Relaxed surfaces of K3W2O7 (I4/mmm)

Miller indices refer to the conventional cell with roughly a = 4.0 Å, c = 21.4 Å. A slab's termination, or an adsorbate's site, needn't be the most stable one. Unless it was free, the lattice is the bulk crystal's, which may come from another functional.

A (001) slab (3 K, 7 O and 2 W atoms), relaxed in r2SCAN+rVV10:
12
Lattice="3.9112 0 0 0 3.9112 0 0 0 23.6127" pbc="T T F"
K 0 0 7.796
O 1.956 1.956 7.978
W 1.956 1.956 9.799
O 1.956 0 9.862
O 0 1.956 9.862
K 0 0 11.806
O 1.956 1.956 11.806
O 1.956 0 13.751
O 0 1.956 13.751
W 1.956 1.956 13.813
O 1.956 1.956 15.635
K 0 0 15.817
